Relaxed structures: Pm-3m TaIr3(100) on Fm-3m TaC(100)

5 cells of TaIr3(100) on 8 of TaC(100), with [02-1] along [001]; the film is strained by +2.5% and +2.5% in the plane and −1.6% along its normal. The learned potential PET-MAD placed the film on the substrate, for up to three pairs of terminations. DFT then relaxed up to 6 Å on each side of the interface, with the rest of the substrate held and the rest of the film rigid, and the same atoms of each slab alone.

The slab of Fm-3m TaC(100) alone (48 C and 48 Ta atoms), relaxed in r2SCAN+rVV10:
96
Lattice="6.3008 6.3008 0 -6.3008 6.3008 0 0 0 25.6" pbc="T T F"
C 0.004 0.003 7.161
C -3.147 3.153 7.161
C 0.004 3.153 7.161
C 3.154 3.153 7.161
C -3.147 6.303 7.161
C 0.004 6.303 7.161
C 3.154 6.303 7.161
C 0.004 9.454 7.161
Ta -1.571 1.579 7.383
Ta 1.579 1.579 7.383
Ta -4.721 4.73 7.383
Ta -1.571 4.73 7.383
Ta 1.579 4.73 7.383
Ta 4.73 4.73 7.383
Ta -1.571 7.88 7.383
Ta 1.579 7.88 7.383
C -1.575 1.576 9.441
C 1.576 1.576 9.441
C -4.725 4.726 9.441
C -1.575 4.726 9.441
C 1.576 4.726 9.441
C 4.726 4.726 9.441
C -1.575 7.876 9.441
C 1.576 7.876 9.441
Ta 0 0 9.52
Ta -3.15 3.15 9.52
Ta 0 3.15 9.52
Ta 3.151 3.15 9.52
Ta -3.15 6.301 9.52
Ta 0 6.301 9.52
Ta 3.151 6.301 9.52
Ta 0 9.451 9.52
C 0 0 11.692
Ta -1.575 1.575 11.692
Ta 1.575 1.575 11.692
C -3.15 3.15 11.692
C 0 3.15 11.692
C 3.15 3.15 11.692
Ta -4.726 4.726 11.692
Ta -1.575 4.726 11.692
Ta 1.575 4.726 11.692
Ta 4.726 4.726 11.692
C -3.15 6.301 11.692
C 0 6.301 11.692
C 3.15 6.301 11.692
Ta -1.575 7.876 11.692
Ta 1.575 7.876 11.692
C 0 9.451 11.692
C -1.566 1.565 13.914
C 1.566 1.566 13.914
C -4.735 4.734 13.914
C -1.566 4.735 13.915
C 1.566 4.734 13.914
C 4.735 4.735 13.914
C -1.566 7.866 13.914
C 1.566 7.867 13.914
Ta 0.003 0.002 13.976
Ta -3.15 3.15 13.972
Ta -0.001 3.147 13.974
Ta -3.152 6.302 13.975
Ta 0.003 6.302 13.976
Ta 3.149 6.302 13.975
Ta -0.001 9.448 13.974
Ta -3.15 9.45 13.972
Ta -1.63 1.631 16.123
Ta 1.63 1.631 16.123
Ta -1.629 4.668 16.122
Ta 1.629 4.668 16.122
Ta -1.63 7.931 16.123
Ta 1.63 7.931 16.123
Ta -1.629 10.968 16.122
Ta 1.629 10.968 16.122
C 0 -0.001 16.175
C 0 3.149 16.178
C -3.15 3.151 16.186
C 3.15 3.151 16.186
C -3.15 6.299 16.177
C 0 6.3 16.175
C 3.15 6.299 16.177
C 0 9.45 16.178
Ta 0 3.15 18.245
Ta -3.15 6.299 18.244
Ta 0 6.299 18.227
Ta 3.15 6.299 18.244
Ta 0 9.45 18.245
Ta 0 12.599 18.227
Ta -3.15 3.15 18.268
Ta 3.15 3.15 18.268
C -1.571 4.729 18.426
C 1.571 4.729 18.426
C -4.73 7.87 18.425
C -1.571 7.87 18.424
C 1.571 7.87 18.425
C 4.73 7.87 18.424
C -1.571 11.029 18.426
C 1.571 11.029 18.426

The strained slab of Pm-3m TaIr3(100) alone (45 Ir and 15 Ta atoms), relaxed in r2SCAN+rVV10:
60
Lattice="6.3008 6.3008 0 -6.3008 6.3008 0 0 0 23.04" pbc="T T F"
Ir 3.465 4.087 6.846
Ir -0.314 5.348 6.846
Ir -4.095 6.607 6.846
Ir 4.726 7.867 6.846
Ir 0.946 9.127 6.846
Ta 0.935 2.833 6.906
Ta -2.847 4.094 6.906
Ta 2.194 6.613 6.906
Ta -1.586 7.873 6.906
Ta -0.325 11.655 6.906
Ir 0.311 0.939 8.673
Ir -0.951 3.46 8.672
Ir 1.572 4.72 8.673
Ir -2.209 5.98 8.673
Ir 4.09 5.98 8.672
Ir 0.31 7.24 8.673
Ir -3.471 8.5 8.672
Ir 2.832 8.5 8.673
Ir -0.949 9.76 8.673
Ir 1.57 11.021 8.673
Ir 3.461 4.09 10.614
Ir -0.32 5.35 10.614
Ir -4.101 6.611 10.614
Ir 4.721 7.871 10.614
Ir 0.94 9.131 10.614
Ta 0.94 2.83 10.657
Ta -2.841 4.09 10.657
Ta 2.2 6.61 10.657
Ta -1.581 7.87 10.657
Ta -0.321 11.651 10.657
Ir 0.309 0.939 12.497
Ir -0.951 3.461 12.497
Ir 1.57 4.719 12.497
Ir -2.211 5.98 12.497
Ir 4.09 5.981 12.497
Ir 0.309 7.241 12.497
Ir -3.471 8.501 12.497
Ir 2.83 8.5 12.497
Ir -0.951 9.76 12.497
Ir 1.569 11.022 12.497
Ir 3.461 4.089 14.445
Ir -0.32 5.349 14.445
Ir -4.1 6.609 14.445
Ir 4.721 7.87 14.445
Ir 0.941 9.13 14.445
Ta 0.943 2.831 14.499
Ta -2.838 4.091 14.499
Ta 2.203 6.611 14.499
Ta -1.577 7.872 14.499
Ta -0.317 11.652 14.499
Ir 0.313 0.942 16.221
Ir -0.947 3.456 16.22
Ir 1.573 4.722 16.221
Ir -2.207 5.982 16.221
Ir 4.094 5.977 16.22
Ir 0.314 7.237 16.22
Ir -3.467 8.497 16.22
Ir 2.833 8.502 16.221
Ir -0.947 9.763 16.221
Ir 1.574 11.017 16.22

The interface (48 C, 45 Ir and 63 Ta atoms), relaxed in r2SCAN+rVV10:
156
Lattice="6.3008 6.3008 0 -6.3008 6.3008 0 0 0 36" pbc="T T F"
C 0.004 0.003 6.561
C -3.147 3.153 6.561
C 0.004 3.153 6.561
C 3.154 3.153 6.561
C -3.147 6.303 6.561
C 0.004 6.303 6.561
C 3.154 6.303 6.561
C 0.004 9.454 6.561
Ta -1.571 1.579 6.783
Ta 1.579 1.579 6.783
Ta -4.721 4.73 6.783
Ta -1.571 4.73 6.783
Ta 1.579 4.73 6.783
Ta 4.73 4.73 6.783
Ta -1.571 7.88 6.783
Ta 1.579 7.88 6.783
C -1.575 1.576 8.841
C 1.576 1.576 8.841
C -4.725 4.726 8.841
C -1.575 4.726 8.841
C 1.576 4.726 8.841
C 4.726 4.726 8.841
C -1.575 7.876 8.841
C 1.576 7.876 8.841
Ta 0 0 8.92
Ta -3.15 3.15 8.92
Ta 0 3.15 8.92
Ta 3.151 3.15 8.92
Ta -3.15 6.301 8.92
Ta 0 6.301 8.92
Ta 3.151 6.301 8.92
Ta 0 9.451 8.92
C 0 0 11.092
Ta -1.575 1.575 11.092
Ta 1.575 1.575 11.092
C -3.15 3.15 11.092
C 0 3.15 11.092
C 3.15 3.15 11.092
Ta -4.726 4.726 11.092
Ta -1.575 4.726 11.092
Ta 1.575 4.726 11.092
Ta 4.726 4.726 11.092
C -3.15 6.301 11.092
C 0 6.301 11.092
C 3.15 6.301 11.092
Ta -1.575 7.876 11.092
Ta 1.575 7.876 11.092
C 0 9.451 11.092
C -1.572 1.574 13.319
C 1.575 1.579 13.326
C -1.574 4.722 13.318
C 1.572 4.723 13.325
C -1.572 7.875 13.32
C 1.575 7.878 13.326
C -1.575 11.023 13.318
C 1.573 11.024 13.323
Ta -3.114 3.153 13.357
Ta -0.051 3.156 13.352
Ta -3.1 6.293 13.356
Ta -0.037 6.295 13.357
Ta 3.202 6.292 13.356
Ta 6.265 6.292 13.356
Ta -3.111 9.455 13.358
Ta -0.052 9.458 13.355
Ta -4.719 4.718 15.54
Ta -1.573 4.727 15.541
Ta 1.582 4.722 15.542
Ta -4.727 7.869 15.541
Ta -1.579 7.88 15.543
Ta 1.568 7.869 15.54
Ta 4.725 7.873 15.543
Ta -1.568 11.03 15.541
C 0.009 3.147 15.612
C 3.145 3.151 15.556
C -6.288 6.3 15.556
C -3.16 6.3 15.579
C 0.005 6.3 15.557
C 3.141 6.301 15.579
C 0.01 9.447 15.603
C 3.145 9.444 15.556
Ta 3.152 3.16 17.686
Ta -6.293 6.298 17.687
Ta -0.018 6.29 17.687
Ta 3.16 9.435 17.687
C -1.598 4.705 17.837
C 1.556 4.75 17.838
Ta -3.149 6.299 17.802
Ta 3.15 6.3 17.802
C 4.744 7.849 17.839
C -4.698 7.894 17.838
Ta 0.004 3.148 17.872
C -4.74 4.744 17.851
C 4.708 4.708 17.852
C -1.56 7.855 17.855
C 1.597 7.89 17.852
Ta 0.005 9.449 17.851
Ir -0.701 1.293 19.939
Ir 1.868 2.444 19.939
Ir -1.851 3.862 19.942
Ir 0.717 5.013 19.941
Ir -0.718 7.62 19.942
Ir 1.841 8.726 19.939
Ir -1.823 10.18 19.944
Ir 0.736 11.285 19.941
Ir -3.142 6.303 20.322
Ir 3.159 6.302 20.322
Ta 0.009 3.153 21.794
Ta -3.803 4.321 21.848
Ta 5.141 5.64 21.847
Ta 1.177 6.964 21.848
Ta -2.479 8.285 21.847
Ir 2.509 4.294 21.86
Ir -1.134 5.653 21.86
Ir -5.152 6.953 21.858
Ir 3.81 8.312 21.858
Ir 0.01 9.453 21.867
Ir -0.634 1.273 23.807
Ir 1.887 2.51 23.807
Ir -1.871 3.795 23.807
Ir 0.652 5.03 23.806
Ir -3.142 6.302 23.764
Ir 3.159 6.303 23.764
Ir -0.637 7.564 23.812
Ir 1.898 8.807 23.812
Ir -1.88 10.098 23.812
Ir 0.654 11.342 23.812
Ta 0.007 3.152 25.635
Ta -3.774 4.412 25.635
Ta 5.047 5.673 25.635
Ta 1.267 6.933 25.635
Ta -2.513 8.193 25.635
Ir 2.53 4.413 25.693
Ir -1.25 5.673 25.693
Ir -5.03 6.933 25.693
Ir 3.791 8.194 25.693
Ir 0.01 9.454 25.693
Ir -0.62 1.257 27.635
Ir 1.899 2.521 27.637
Ir -1.881 3.781 27.637
Ir 0.64 5.037 27.635
Ir -3.14 6.297 27.635
Ir 3.159 6.302 27.637
Ir -0.621 7.562 27.637
Ir 1.9 8.818 27.635
Ir -1.88 10.078 27.635
Ir 0.639 11.342 27.637
Ta 0.007 3.154 29.432
Ta -3.774 4.414 29.432
Ta 5.047 5.674 29.432
Ta 1.267 6.934 29.432
Ta -2.514 8.194 29.432
Ir 2.535 4.405 29.474
Ir -1.245 5.665 29.474
Ir -5.025 6.925 29.474
Ir 3.796 8.185 29.474
Ir 0.015 9.445 29.474

The strained slab of Pm-3m TaIr3(100) alone (45 Ir and 15 Ta atoms), relaxed in r2SCAN+rVV10:
60
Lattice="6.3008 6.3008 0 -6.3008 6.3008 0 0 0 23.04" pbc="T T F"
Ir -0.648 1.255 6.834
Ir 1.873 2.515 6.834
Ir -1.908 3.775 6.834
Ir 0.612 5.035 6.834
Ir -3.168 6.295 6.834
Ir 3.133 6.295 6.834
Ir -0.648 7.556 6.834
Ir 1.873 8.816 6.834
Ir -1.908 10.076 6.833
Ir 0.613 11.336 6.834
Ta -0.018 3.145 8.519
Ta -3.798 4.405 8.519
Ta 5.023 5.665 8.519
Ta 1.242 6.926 8.519
Ta -2.538 8.186 8.519
Ir 2.502 4.405 8.627
Ir -1.278 5.666 8.627
Ir -5.059 6.926 8.627
Ir 3.762 8.186 8.627
Ir -0.018 9.446 8.627
Ir -0.648 1.254 10.549
Ir 1.872 2.515 10.549
Ir -1.908 3.775 10.549
Ir 0.612 5.035 10.549
Ir -3.168 6.295 10.549
Ir 3.133 6.296 10.549
Ir -0.648 7.556 10.549
Ir 1.873 8.815 10.549
Ir -1.908 10.075 10.549
Ir 0.612 11.336 10.549
Ta -0.019 3.145 12.382
Ta -3.8 4.405 12.382
Ir 2.504 4.406 12.44
Ir -1.276 5.666 12.44
Ta 5.021 5.665 12.382
Ir -5.057 6.926 12.44
Ta 1.241 6.926 12.382
Ta -2.54 8.186 12.382
Ir 3.764 8.186 12.44
Ir -0.016 9.446 12.44
Ir -0.646 1.249 14.382
Ir 1.873 2.514 14.383
Ir -1.908 3.774 14.383
Ir 0.614 5.03 14.382
Ir -3.167 6.29 14.382
Ir 3.133 6.294 14.383
Ir -0.647 7.555 14.383
Ir 1.874 8.81 14.382
Ir -1.906 10.07 14.382
Ir 0.613 11.335 14.383
Ta -0.02 3.147 16.178
Ta -3.8 4.407 16.178
Ir 2.509 4.398 16.22
Ir -1.271 5.658 16.22
Ta 5.021 5.667 16.178
Ir -5.052 6.918 16.22
Ta 1.24 6.927 16.178
Ta -2.54 8.187 16.178
Ir 3.769 8.178 16.22
Ir -0.011 9.438 16.22
